Relaxed surfaces of MoTa3W6 (P4/mmm)

Miller indices refer to the conventional cell with roughly a = 3.2 Å, c = 16.0 Å. A slab's termination, or an adsorbate's site, needn't be the most stable one. Unless it was free, the lattice is the bulk crystal's, which may come from another functional.

A (105) slab (5 Mo, 15 Ta and 30 W atoms), relaxed in r2SCAN:
50
Lattice="3.1984 0 0 0 22.6343 0 0 0 24.0261" pbc="T T F"
Ta 1.599 2.275 7.49
W 0 8.99 7.534
Ta 1.599 11.34 7.514
Mo 0 13.633 7.477
Ta 1.599 15.869 7.495
W 0 22.59 7.531
W 0 4.573 7.576
W 1.599 6.79 7.608
W 0 18.163 7.577
W 1.599 20.381 7.602
W 0 6.762 9.74
Mo 0 11.355 9.711
Ta 1.599 13.612 9.718
W 0 20.367 9.74
Ta 1.599 0.028 9.755
W 0 2.297 9.756
W 1.599 4.521 9.757
Ta 1.599 9.08 9.761
W 0 15.892 9.759
W 1.599 18.112 9.751
W 0 0.047 12.035
W 1.599 2.281 12.018
W 0 4.502 11.999
Ta 1.599 6.8 12.036
Mo 0 9.075 12.013
Ta 1.599 11.351 11.99
W 0 13.649 12.027
W 1.599 15.87 12.008
W 0 18.104 11.991
Ta 1.599 20.393 12.013
W 1.599 0.039 14.275
W 0 2.259 14.267
Ta 1.599 4.539 14.308
Mo 0 6.796 14.315
Ta 1.599 9.071 14.265
W 0 11.389 14.286
W 1.599 13.63 14.269
W 0 15.854 14.27
Ta 1.599 18.123 14.271
W 0 20.418 14.286
W 1.599 11.361 16.418
W 0 13.578 16.45
W 1.599 20.404 16.424
W 0 22.622 16.449
Ta 1.599 2.282 16.531
Mo 0 4.518 16.549
Ta 1.599 6.811 16.512
W 0 9.161 16.492
Ta 1.599 15.876 16.536
W 0 18.195 16.495

A (110) slab (5 Mo, 15 Ta and 30 W atoms), relaxed in r2SCAN:
50
Lattice="4.5233 0 0 0 16.0177 0 0 0 23.9465" pbc="T T F"
Mo 2.262 0 7.431
Ta 0 8.009 7.438
Ta 0 1.624 7.478
W 2.262 3.294 7.522
W 2.262 6.367 7.52
W 2.262 9.651 7.52
W 2.262 12.724 7.522
Ta 0 14.394 7.478
W 0 4.819 7.569
W 0 11.198 7.569
Mo 0 0 9.678
Ta 2.262 1.595 9.695
W 0 3.249 9.714
W 2.262 4.812 9.726
W 0 6.389 9.709
Ta 2.262 8.009 9.706
W 0 9.629 9.709
W 2.262 11.206 9.726
W 0 12.769 9.714
Ta 2.262 14.422 9.695
Mo 2.262 0 11.973
Ta 0 1.589 11.973
W 2.262 3.248 11.973
W 0 4.809 11.973
W 2.262 6.383 11.973
Ta 0 8.009 11.973
W 2.262 9.634 11.973
W 0 11.209 11.973
W 2.262 12.77 11.973
Ta 0 14.428 11.973
W 0 3.249 14.233
W 2.262 4.812 14.221
W 0 6.389 14.237
Ta 2.262 8.009 14.241
W 0 9.629 14.237
W 2.262 11.206 14.221
W 0 12.769 14.233
Mo 0 0 14.268
Ta 2.262 1.595 14.251
Ta 2.262 14.422 14.251
W 2.262 3.294 16.424
W 0 4.819 16.377
W 2.262 6.367 16.426
W 2.262 9.651 16.426
W 0 11.198 16.377
W 2.262 12.724 16.424
Mo 2.262 0 16.516
Ta 0 1.624 16.468
Ta 0 8.009 16.508
Ta 0 14.394 16.468

A (106) slab (10 Mo, 30 Ta and 60 W atoms), relaxed in r2SCAN:
100
Lattice="3.1984 0 0 0 49.9937 0 0 0 25.1475" pbc="T T F"
Mo 0 0.218 7.564
Ta 1.599 2.312 7.666
Ta 1.599 27.493 7.74
W 0 29.615 7.931
W 0 4.584 7.963
W 1.599 6.784 8.184
W 1.599 31.807 8.218
W 0 8.979 8.337
W 0 34.018 8.351
Ta 1.599 11.289 8.507
Ta 1.599 36.301 8.561
W 0 13.555 8.817
W 0 38.556 8.856
W 1.599 15.734 9.035
W 0 17.909 9.127
W 1.599 40.735 9.078
W 0 42.907 9.149
Ta 1.599 20.221 9.281
Ta 1.599 45.225 9.297
Mo 0 22.496 9.403
Mo 0 47.48 9.4
Ta 1.599 24.72 9.581
Ta 1.599 49.797 9.625
W 0 2.098 9.925
W 0 27.08 9.853
W 1.599 4.317 10.119
W 1.599 29.331 10.123
W 0 6.555 10.314
W 0 31.577 10.328
Ta 1.599 8.846 10.552
Ta 1.599 33.857 10.579
W 0 11.099 10.774
W 0 36.115 10.824
W 1.599 13.311 10.986
W 1.599 38.309 11.04
W 0 15.532 11.186
W 0 40.534 11.215
Ta 1.599 17.816 11.361
Ta 1.599 42.828 11.39
Mo 0 20.079 11.481
Mo 0 45.08 11.505
Ta 1.599 22.332 11.634
Ta 1.599 47.336 11.65
W 0 24.612 11.845
W 0 49.62 11.929
W 1.599 1.843 12.133
W 1.599 26.838 12.075
W 0 4.084 12.339
W 0 29.072 12.312
Ta 1.599 6.36 12.574
Ta 1.599 31.357 12.574
W 0 8.635 12.809
W 0 33.642 12.835
W 1.599 10.876 13.015
W 1.599 35.875 13.073
W 0 13.093 13.218
W 0 38.101 13.302
Ta 1.599 15.377 13.497
Ta 1.599 40.381 13.513
Mo 0 17.633 13.642
Mo 0 42.635 13.666
Ta 1.599 19.885 13.757
Ta 1.599 44.897 13.787
W 0 22.179 13.933
W 0 47.181 13.962
W 1.599 24.404 14.108
W 1.599 49.402 14.162
W 0 26.598 14.324
W 0 1.62 14.374
Ta 1.599 3.874 14.595
Ta 1.599 28.856 14.568
W 0 6.164 14.833
W 0 31.136 14.819
W 1.599 8.403 15.029
W 1.599 33.382 15.024
W 0 10.622 15.223
W 0 35.633 15.295
Ta 1.599 12.917 15.522
Ta 1.599 37.993 15.566
Mo 0 15.233 15.747
Mo 0 40.217 15.744
Ta 1.599 17.488 15.85
Ta 1.599 42.492 15.867
W 0 19.806 15.998
W 0 44.804 16.021
W 1.599 21.978 16.069
W 1.599 46.979 16.113
W 0 24.157 16.291
W 0 49.158 16.33
Ta 1.599 1.43 16.64
Ta 1.599 26.412 16.587
W 0 3.741 16.81
W 0 28.696 16.797
W 1.599 30.906 16.93
W 1.599 5.936 16.963
W 0 8.136 17.185
W 0 33.098 17.216
Ta 1.599 35.22 17.408
Ta 1.599 10.408 17.482
Mo 0 12.502 17.584

A (106) slab (5 Mo, 15 Ta and 30 W atoms), relaxed in r2SCAN with the first 20 atoms held:
50
Lattice="3.1984 0 0 0 24.9968 0 0 0 24.9432" pbc="T T F"
Ta 1.599 8.815 10.524
W 0 11.087 10.751
W 1.599 13.319 10.929
W 0 15.545 11.1
Ta 1.599 17.832 11.345
Mo 0 20.086 11.549
Ta 1.599 22.34 11.753
W 0 24.627 11.998
W 1.599 1.856 12.169
W 0 4.088 12.347
Ta 1.599 6.36 12.574
W 0 8.632 12.8
W 1.599 10.864 12.979
W 0 13.089 13.149
Ta 1.599 15.377 13.394
Mo 0 17.63 13.599
Ta 1.599 19.884 13.803
W 0 22.171 14.048
W 1.599 24.397 14.219
W 0 1.632 14.397
Mo 0 0.171 7.62
Ta 1.599 2.269 7.696
W 0 4.546 7.968
W 1.599 6.753 8.173
W 0 8.943 8.304
Ta 1.599 11.27 8.496
W 0 13.549 8.762
W 1.599 15.761 8.983
W 0 17.95 9.115
Ta 1.599 20.273 9.339
Mo 0 22.503 9.473
Ta 1.599 24.79 9.696
W 0 2.082 9.957
W 1.599 4.302 10.126
W 0 6.539 10.308
Ta 1.599 3.891 14.617
W 0 6.171 14.83
W 1.599 8.412 14.993
W 0 10.657 15.212
Ta 1.599 12.992 15.438
Mo 0 15.192 15.631
Ta 1.599 17.445 15.803
W 0 19.759 16.026
W 1.599 21.957 16.173
W 0 24.16 16.379
Ta 1.599 1.453 16.662
W 0 3.746 16.834
W 1.599 5.971 16.946
W 0 8.165 17.192
Ta 1.599 10.291 17.341

A (104) slab (5 Mo, 15 Ta and 30 W atoms), relaxed in r2SCAN with the first 18 atoms held:
50
Lattice="3.1984 0 0 0 20.4999 0 0 0 27.1241" pbc="T T F"
Mo 0 12.516 11.431
Ta 1.599 10.266 11.682
W 0 7.976 11.899
W 1.599 5.761 12.177
W 0 3.539 12.448
Ta 1.599 1.268 12.681
W 0 19.496 12.913
W 1.599 17.273 13.185
W 0 15.059 13.462
Ta 1.599 12.768 13.68
Mo 0 10.519 13.93
Ta 1.599 8.27 14.181
W 0 5.98 14.398
W 1.599 3.765 14.676
W 0 1.543 14.947
Ta 1.599 19.771 15.18
W 0 17.5 15.412
W 1.599 15.277 15.684
Ta 1.599 5.288 7.715
W 0 7.568 7.71
W 0 2.984 7.979
W 1.599 0.768 8.299
W 0 19.052 8.527
Ta 1.599 16.759 8.712
Mo 0 14.544 8.934
Ta 1.599 12.299 9.213
W 0 9.962 9.359
W 1.599 7.753 9.722
W 0 5.521 9.947
Ta 1.599 3.268 10.181
W 0 0.99 10.412
W 1.599 19.246 10.686
W 0 17.037 10.949
Ta 1.599 14.761 11.175
W 0 13.059 15.948
Ta 1.599 10.754 16.18
Mo 0 8.509 16.458
Ta 1.599 6.273 16.695
W 0 4.017 16.91
W 1.599 1.818 17.13
W 0 20.036 17.453
Ta 1.599 17.717 17.711
W 0 15.448 17.863
W 1.599 13.255 18.076
W 0 11.091 18.385
Ta 1.599 8.748 18.638
Mo 0 6.5 18.939
Ta 1.599 4.301 19.15
W 0 2.007 19.323
W 1.599 0.002 19.466

A (104) slab (10 Mo, 30 Ta and 60 W atoms), relaxed in r2SCAN with the first 38 atoms held:
100
Lattice="3.1984 0 0 0 40.9997 0 0 0 27.3955" pbc="T T F"
Ta 1.599 12.768 11.452
Ta 1.599 33.268 11.452
Mo 0 10.519 11.703
Mo 0 31.019 11.703
Ta 1.599 8.27 11.953
Ta 1.599 28.77 11.953
W 0 5.98 12.171
W 0 26.48 12.171
W 1.599 3.765 12.448
W 1.599 24.265 12.448
W 0 1.543 12.72
W 0 22.043 12.72
Ta 1.599 19.771 12.952
Ta 1.599 40.271 12.952
W 0 17.5 13.185
W 0 38 13.185
W 1.599 15.277 13.456
W 1.599 35.777 13.456
W 0 13.063 13.734
W 0 33.562 13.734
Ta 1.599 10.772 13.951
Ta 1.599 31.272 13.951
Mo 0 8.523 14.202
Mo 0 29.023 14.202
Ta 1.599 6.274 14.452
Ta 1.599 26.774 14.452
W 0 3.984 14.67
W 0 24.484 14.67
W 1.599 1.769 14.947
W 1.599 22.269 14.947
W 0 20.047 15.219
W 0 40.546 15.219
Ta 1.599 17.775 15.451
Ta 1.599 38.275 15.451
W 0 15.504 15.684
W 0 36.004 15.684
W 1.599 13.281 15.955
W 1.599 33.781 15.955
W 1.599 7.541 7.663
W 0 5.529 7.797
Ta 1.599 3.232 7.958
Ta 1.599 23.793 7.987
W 0 26.079 7.985
W 0 0.942 8.252
W 0 21.49 8.25
W 1.599 19.276 8.571
W 1.599 39.762 8.579
W 0 17.06 8.8
W 0 37.544 8.797
Ta 1.599 14.777 8.978
Ta 1.599 35.259 8.987
Mo 0 12.577 9.193
Mo 0 33.049 9.214
Ta 1.599 10.35 9.459
Ta 1.599 30.804 9.484
W 0 28.47 9.628
W 0 7.987 9.669
W 1.599 5.717 9.994
W 1.599 26.26 9.994
W 0 3.513 10.199
W 0 24.026 10.218
Ta 1.599 1.269 10.449
Ta 1.599 21.773 10.452
W 0 19.496 10.684
W 0 39.983 10.698
W 1.599 17.252 10.96
W 1.599 37.748 10.956
W 0 15.04 11.221
W 0 35.54 11.23
W 0 11.065 16.224
W 0 31.56 16.219
Ta 1.599 8.759 16.447
Ta 1.599 29.257 16.455
Mo 0 6.504 16.74
Mo 0 27.014 16.729
Ta 1.599 4.274 16.961
Ta 1.599 24.778 16.966
W 0 2.005 17.159
W 0 22.522 17.181
W 1.599 20.323 17.401
W 1.599 40.773 17.413
W 0 18.042 17.725
W 0 38.552 17.733
Ta 1.599 36.253 17.95
Ta 1.599 15.718 17.981
W 0 13.45 18.136
W 0 33.972 18.128
W 1.599 31.773 18.339
W 1.599 11.262 18.353
W 0 9.086 18.645
W 0 29.591 18.659
Ta 1.599 6.757 18.921
Ta 1.599 27.255 18.911
Mo 0 4.468 19.191
Mo 0 25.004 19.21
W 0 0.027 19.428
Ta 1.599 2.241 19.403
Ta 1.599 22.807 19.423
W 0 20.512 19.595
W 1.599 18.507 19.738

A (221) slab (10 Mo, 30 Ta and 60 W atoms), relaxed in r2SCAN with the first 38 atoms held:
100
Lattice="4.5233 0 0 2.2616 32.1151 0 0 0 26.0636" pbc="T T F"
W 4.523 20.619 10.944
W 2.262 22.182 11.054
Ta 4.523 23.808 11.169
W 2.262 25.433 11.284
W 4.523 26.997 11.394
W 2.262 28.55 11.504
Ta 4.523 30.2 11.62
Mo 2.262 31.797 11.733
Ta 2.262 1.279 11.846
W 4.523 2.928 11.962
W 2.262 4.482 12.072
W 4.523 6.045 12.182
Ta 2.262 7.67 12.297
W 4.523 9.296 12.412
W 2.262 10.859 12.522
W 4.523 12.413 12.632
Ta 2.262 14.062 12.748
Mo 4.523 15.659 12.861
Ta 2.262 17.256 12.974
W 4.523 18.906 13.09
W 2.262 20.459 13.2
W 4.523 22.023 13.31
Ta 2.262 23.648 13.425
W 4.523 25.274 13.54
W 2.262 26.837 13.65
W 4.523 28.391 13.76
Ta 2.262 30.04 13.876
Mo 4.523 31.637 13.989
Ta 4.523 1.119 14.102
W 2.262 2.769 14.218
W 4.523 4.322 14.328
W 2.262 5.886 14.438
Ta 4.523 7.511 14.553
W 2.262 9.137 14.668
W 4.523 10.7 14.778
W 2.262 12.253 14.888
Ta 4.523 13.903 15.004
Mo 2.262 15.5 15.117
W 4.523 3.445 7.678
W 2.262 4.91 7.728
W 4.523 6.423 7.764
Ta 2.262 8.057 7.771
W 4.523 9.662 7.973
W 2.262 11.194 8.125
W 4.523 12.712 8.185
Ta 2.262 14.372 8.259
Mo 4.523 15.988 8.326
Ta 2.262 17.6 8.487
W 4.523 19.254 8.644
W 2.262 20.777 8.799
W 4.523 22.324 8.866
Ta 2.262 23.963 8.904
W 4.523 25.587 9.092
W 2.262 27.127 9.25
W 4.523 28.643 9.314
Ta 2.262 30.316 9.405
Mo 4.523 31.907 9.46
Ta 4.523 1.399 9.613
W 2.262 3.054 9.641
W 4.523 4.649 9.85
W 2.262 6.224 9.929
Ta 4.523 7.847 10.041
W 2.262 9.456 10.154
W 4.523 11.029 10.282
W 2.262 12.585 10.378
Ta 4.523 14.235 10.479
Mo 2.262 15.825 10.573
Ta 4.523 17.414 10.7
W 2.262 19.061 10.832
Ta 4.523 17.089 15.237
W 2.262 18.74 15.341
W 4.523 20.295 15.441
W 2.262 21.866 15.569
Ta 4.523 23.476 15.685
W 2.262 25.088 15.795
W 4.523 26.66 15.89
W 2.262 28.217 16.01
Ta 4.523 29.865 16.142
Mo 2.262 31.463 16.253
Ta 2.262 1.012 16.446
W 4.523 2.653 16.458
W 2.262 4.189 16.489
W 4.523 5.714 16.614
Ta 2.262 7.371 16.813
W 4.523 9.009 16.856
W 2.262 10.554 16.925
W 4.523 12.073 17.073
Ta 2.262 13.728 17.219
Mo 4.523 15.337 17.375
Ta 2.262 16.957 17.447
W 4.523 18.622 17.533
W 2.262 20.146 17.596
W 4.523 21.678 17.755
Ta 2.262 23.3 17.956
W 4.523 24.928 17.99
W 2.262 26.465 18.042
W 4.523 27.961 18.191
Ta 2.262 29.627 18.332
Ta 4.523 0.625 18.411
Mo 4.523 31.182 18.454

A (221) slab (10 Mo, 30 Ta and 60 W atoms), relaxed in r2SCAN with the first 38 atoms held:
100
Lattice="4.5233 0 0 2.2616 32.1151 0 0 0 26.0673" pbc="T T F"
Ta 4.523 17.416 10.947
W 2.262 19.065 11.063
W 4.523 20.619 11.173
W 2.262 22.182 11.283
Ta 4.523 23.808 11.398
W 2.262 25.433 11.513
W 4.523 26.997 11.623
W 2.262 28.55 11.733
Ta 4.523 30.2 11.849
Mo 2.262 31.797 11.962
Ta 2.262 1.279 12.075
W 4.523 2.928 12.191
W 2.262 4.482 12.301
W 4.523 6.045 12.411
Ta 2.262 7.67 12.526
W 4.523 9.296 12.641
W 2.262 10.859 12.751
W 4.523 12.413 12.861
Ta 2.262 14.062 12.977
Mo 4.523 15.659 13.09
Ta 2.262 17.256 13.203
W 4.523 18.906 13.319
W 2.262 20.459 13.429
W 4.523 22.023 13.539
Ta 2.262 23.648 13.654
W 4.523 25.274 13.769
W 2.262 26.837 13.879
W 4.523 28.391 13.989
Ta 2.262 30.04 14.105
Mo 4.523 31.637 14.218
Ta 4.523 1.119 14.331
W 2.262 2.769 14.447
W 4.523 4.322 14.557
W 2.262 5.886 14.667
Ta 4.523 7.511 14.782
W 2.262 9.137 14.897
W 4.523 10.7 15.007
W 2.262 12.253 15.117
Mo 4.523 0.245 7.603
Ta 2.262 1.76 7.631
W 4.523 3.333 7.785
W 2.262 4.867 7.908
W 4.523 6.392 7.969
Ta 2.262 8.027 7.996
W 4.523 9.644 8.196
W 2.262 11.183 8.356
W 4.523 12.7 8.416
Ta 2.262 14.365 8.492
Mo 4.523 15.983 8.563
Ta 2.262 17.597 8.726
W 4.523 19.252 8.878
W 2.262 20.774 9.027
W 4.523 22.317 9.094
Ta 2.262 23.952 9.134
W 4.523 25.579 9.324
W 2.262 27.127 9.481
W 4.523 28.652 9.537
Ta 2.262 30.311 9.585
Mo 4.523 31.905 9.594
Ta 4.523 1.444 9.828
W 2.262 3.098 9.944
W 4.523 4.66 10.062
W 2.262 6.23 10.155
Ta 4.523 7.844 10.267
W 2.262 9.454 10.382
W 4.523 11.024 10.51
W 2.262 12.583 10.609
Ta 4.523 14.233 10.707
Mo 2.262 15.824 10.807
Ta 4.523 13.903 15.25
Mo 2.262 15.493 15.377
Ta 4.523 17.084 15.474
W 2.262 18.734 15.57
W 4.523 20.292 15.671
W 2.262 21.861 15.794
Ta 4.523 23.475 15.913
W 2.262 25.084 16.021
W 4.523 26.664 16.113
W 2.262 28.23 16.225
Ta 4.523 29.935 16.425
Mo 2.262 31.524 16.506
Ta 2.262 1.021 16.575
W 4.523 2.668 16.636
W 2.262 4.196 16.702
W 4.523 5.737 16.86
Ta 2.262 7.359 17.05
W 4.523 8.994 17.085
W 2.262 10.54 17.151
W 4.523 12.06 17.306
Ta 2.262 13.722 17.461
Mo 4.523 15.333 17.621
Ta 2.262 16.953 17.69
W 4.523 18.613 17.765
W 2.262 20.134 17.825
W 4.523 21.663 17.984
Ta 2.262 23.277 18.176
W 4.523 24.904 18.214
W 2.262 26.441 18.25
W 4.523 27.937 18.373
Ta 2.262 29.508 18.448

A (213) slab (8 Mo, 24 Ta and 48 W atoms), relaxed in r2SCAN:
80
Lattice="7.1519 0 0 -1.4304 16.5825 0 0 0 26.2261" pbc="T T F"
W 5.068 12.453 7.701
W -0.038 14.067 7.93
Ta 2.11 15.842 8.105
Mo 5.683 1.007 8.346
W 2.827 7.521 8.252
Ta 4.977 9.33 8.344
W -0.082 11.141 8.603
Ta 0.654 2.787 8.67
W 2.83 4.68 8.941
W 2.1 12.858 8.909
W 4.311 14.529 9.121
W 4.949 6.321 9.24
W -0.018 8.003 9.372
Ta -0.703 16.345 9.355
Mo 2.851 1.498 9.591
Ta 2.148 9.769 9.599
Ta 5.004 3.229 9.871
W 4.305 11.521 9.922
W 0.001 5.021 10.178
W -0.7 13.24 10.263
W 2.129 6.691 10.523
W 1.449 14.932 10.494
Ta 5.016 0.135 10.722
W 4.289 8.386 10.778
Mo -0.002 1.869 10.999
Ta -0.713 10.134 11.043
Ta 2.139 3.59 11.306
W 1.443 11.895 11.302
W 4.294 5.362 11.595
W 3.595 13.607 11.605
W 6.446 7.048 11.884
W 5.734 15.303 11.885
Ta 2.153 0.503 12.13
W 1.434 8.762 12.151
Mo 4.289 2.226 12.408
Ta 3.572 10.509 12.437
Ta 6.434 3.945 12.708
W 5.72 12.268 12.703
W 1.417 5.724 12.995
W 0.73 13.974 12.978
W 3.561 7.42 13.248
W 2.874 15.67 13.232
Ta 6.439 0.867 13.518
W 5.723 9.126 13.523
Mo 1.432 2.586 13.818
Ta 0.719 10.886 13.789
Ta 3.568 4.309 14.096
W 2.857 12.633 14.075
W 5.709 6.092 14.341
W 4.997 14.347 14.342
W 0.696 7.788 14.621
W -0.003 16.032 14.631
Ta 3.582 1.222 14.921
W 2.848 9.499 14.924
Mo 5.723 2.943 15.227
Ta 5.005 11.261 15.183
W 0.002 13.008 15.448
Ta 0.706 4.677 15.504
W 2.842 6.462 15.733
W 2.162 14.704 15.703
W 4.992 8.154 15.963
W 4.29 16.373 16.048
W -0.014 9.874 16.304
Ta 0.717 1.583 16.355
Mo 2.87 3.314 16.635
Ta 2.143 11.626 16.627
Ta 4.994 5.049 16.871
W 4.309 13.391 16.854
W -0.658 15.073 16.986
W -0.02 6.866 17.105
W 2.891 0.132 17.285
W 2.191 8.537 17.317
Ta 5.068 2.025 17.556
W 4.373 10.253 17.623
Mo 0.039 3.805 17.88
Ta -0.686 12.065 17.882
W 1.464 13.874 17.974
Ta 2.181 5.552 18.121
W 4.329 7.327 18.296
W 6.375 8.941 18.525

A (111) slab (10 Mo, 30 Ta and 60 W atoms), relaxed in r2SCAN:
100
Lattice="4.5233 0 0 0 32.3531 0 0 0 26.0971" pbc="T T F"
Mo 0 0.238 7.631
Ta 2.262 1.74 7.775
Ta 0 17.982 7.837
W 0 3.293 8.04
W 2.262 19.536 8.036
W 2.262 4.811 8.266
W 0 21.012 8.269
W 0 6.322 8.421
W 2.262 22.534 8.416
Ta 2.262 7.943 8.546
Ta 0 24.146 8.568
W 0 9.534 8.843
W 2.262 25.736 8.87
W 2.262 11.057 9.11
W 0 27.256 9.135
W 0 12.565 9.268
W 2.262 28.763 9.287
Ta 2.262 14.207 9.425
Ta 0 30.409 9.449
Mo 0 15.817 9.614
Mo 2.262 31.998 9.585
Ta 2.262 17.395 9.823
Ta 0 1.271 9.947
W 2.262 2.909 10.182
W 0 19.081 10.158
W 0 4.458 10.405
W 2.262 20.635 10.389
W 2.262 6.017 10.595
W 0 22.206 10.591
Ta 0 7.621 10.804
Ta 2.262 23.805 10.814
W 2.262 9.218 11.023
W 0 25.411 11.04
W 0 10.78 11.248
W 2.262 26.97 11.274
W 2.262 12.327 11.452
W 0 28.514 11.481
Ta 0 13.965 11.653
Ta 2.262 30.141 11.698
Mo 2.262 15.531 11.873
Mo 0 31.709 11.926
Ta 0 17.109 12.123
Ta 2.262 0.939 12.183
W 0 2.587 12.414
W 2.262 18.748 12.373
W 2.262 4.133 12.634
W 0 20.304 12.609
W 0 5.694 12.837
W 2.262 21.865 12.829
Ta 2.262 7.298 13.049
Ta 0 23.474 13.049
W 0 8.902 13.26
W 2.262 25.084 13.268
W 2.262 10.462 13.463
W 0 26.644 13.488
W 0 12.009 13.683
W 2.262 28.201 13.724
Ta 2.262 13.656 13.914
Ta 0 29.84 13.974
Mo 0 15.239 14.171
Mo 2.262 31.418 14.224
Ta 0 0.63 14.444
Ta 2.262 16.807 14.399
W 2.262 2.269 14.645
W 0 18.435 14.616
W 0 3.816 14.849
W 2.262 19.979 14.823
W 2.262 5.377 15.075
W 0 21.538 15.057
Ta 0 6.975 15.293
Ta 2.262 23.143 15.283
W 2.262 8.578 15.502
W 0 24.743 15.506
W 0 10.138 15.692
W 2.262 26.314 15.708
W 2.262 11.687 15.915
W 0 27.867 15.94
Ta 0 13.325 16.15
Ta 2.262 29.554 16.274
Mo 2.262 14.951 16.512
Mo 0 31.132 16.483
Ta 0 16.539 16.648
Ta 2.262 0.389 16.672
W 0 2.03 16.829
W 2.262 18.186 16.81
W 2.262 3.539 16.987
W 0 19.693 16.962
W 2.262 21.212 17.228
W 0 5.061 17.254
Ta 0 22.802 17.529
Ta 2.262 6.653 17.552
W 0 8.273 17.676
W 2.262 24.414 17.681
W 2.262 9.784 17.832
W 0 25.937 17.828
W 0 11.303 18.058
W 2.262 27.412 18.061
Ta 2.262 12.855 18.322
Ta 0 28.967 18.26
Mo 0 14.358 18.466

A (310) slab (11 Mo, 33 Ta and 66 W atoms), relaxed in r2SCAN:
110
Lattice="10.1143 0 0 0 16.0177 0 0 0 25.0143" pbc="T T F"
Mo 6.185 0 7.575
Ta 1.134 1.628 7.598
W 6.105 6.273 7.646
Ta 1.118 8.009 7.584
W 6.105 9.745 7.646
Ta 1.134 14.39 7.598
W 6.004 3.356 7.658
W 1.14 4.812 7.678
W 1.14 11.205 7.678
W 6.004 12.662 7.658
Mo 3.011 0 8.386
Ta 8.045 1.601 8.399
Ta 8.059 8.009 8.375
Ta 8.045 14.417 8.399
W 3.039 3.286 8.473
W 8.024 4.809 8.523
W 3.025 6.37 8.46
W 3.025 9.647 8.46
W 8.024 11.208 8.523
W 3.039 12.732 8.473
Mo 0.012 0 9.391
W 0.019 3.248 9.444
W 0.007 6.387 9.44
W 0.007 9.631 9.44
W 0.019 12.77 9.444
Ta 5.074 1.593 9.45
W 5.052 4.818 9.521
Ta 5.067 8.009 9.461
W 5.052 11.199 9.521
Ta 5.074 14.424 9.45
Mo 7.093 0 10.46
Ta 2.031 1.594 10.494
W 7.094 3.25 10.489
W 2.036 4.81 10.531
W 7.096 6.384 10.491
Ta 2.029 8.009 10.496
W 7.096 9.633 10.491
W 2.036 11.208 10.531
W 7.094 12.767 10.489
Ta 2.031 14.423 10.494
Mo 4.049 0 11.483
Ta 9.106 1.592 11.474
W 4.047 3.246 11.515
W 9.116 4.807 11.496
W 4.047 6.389 11.514
Ta 9.109 8.009 11.475
W 4.047 9.629 11.514
W 9.116 11.211 11.496
W 4.047 12.771 11.515
Ta 9.106 14.425 11.474
Mo 1.011 0 12.507
Ta 6.069 1.591 12.507
W 1.011 3.242 12.507
W 6.069 4.811 12.507
W 1.011 6.382 12.507
Ta 6.069 8.009 12.507
W 1.011 9.636 12.507
W 6.069 11.207 12.507
W 1.011 12.776 12.507
Ta 6.069 14.426 12.507
Mo 8.088 0 13.532
Ta 3.032 1.592 13.541
W 8.091 3.246 13.499
W 3.022 4.807 13.519
W 8.09 6.389 13.5
Ta 3.029 8.009 13.539
W 8.09 9.629 13.5
W 3.022 11.211 13.519
W 8.091 12.771 13.499
Ta 3.032 14.425 13.541
Ta 10.106 1.594 14.52
W 5.043 3.25 14.526
W 10.102 4.81 14.483
W 5.041 6.384 14.524
Ta 10.108 8.009 14.518
W 5.041 9.633 14.524
W 10.102 11.208 14.483
W 5.043 12.767 14.526
Ta 10.106 14.423 14.52
Mo 5.044 0 14.554
W 7.085 4.818 15.493
W 7.085 11.199 15.493
Mo 2.011 0 15.623
Ta 7.063 1.593 15.564
W 2.004 3.248 15.57
W 2.016 6.387 15.575
Ta 7.07 8.009 15.553
W 2.016 9.631 15.575
W 2.004 12.77 15.57
Ta 7.063 14.424 15.564
W 9.098 3.286 16.541
W 4.114 4.809 16.491
W 4.114 11.208 16.491
W 9.098 12.732 16.541
Mo 9.126 0 16.629
Ta 4.092 1.601 16.615
W 9.112 6.37 16.555
Ta 4.078 8.009 16.639
W 9.112 9.647 16.555
Ta 4.092 14.417 16.615
W 0.883 4.812 17.336
W 0.883 11.205 17.336
Mo 5.952 0 17.439
Ta 0.888 1.628 17.416
W 6.133 3.356 17.356
W 6.032 6.273 17.369
Ta 0.905 8.009 17.431
W 6.032 9.745 17.369
W 6.133 12.662 17.356
Ta 0.888 14.39 17.416
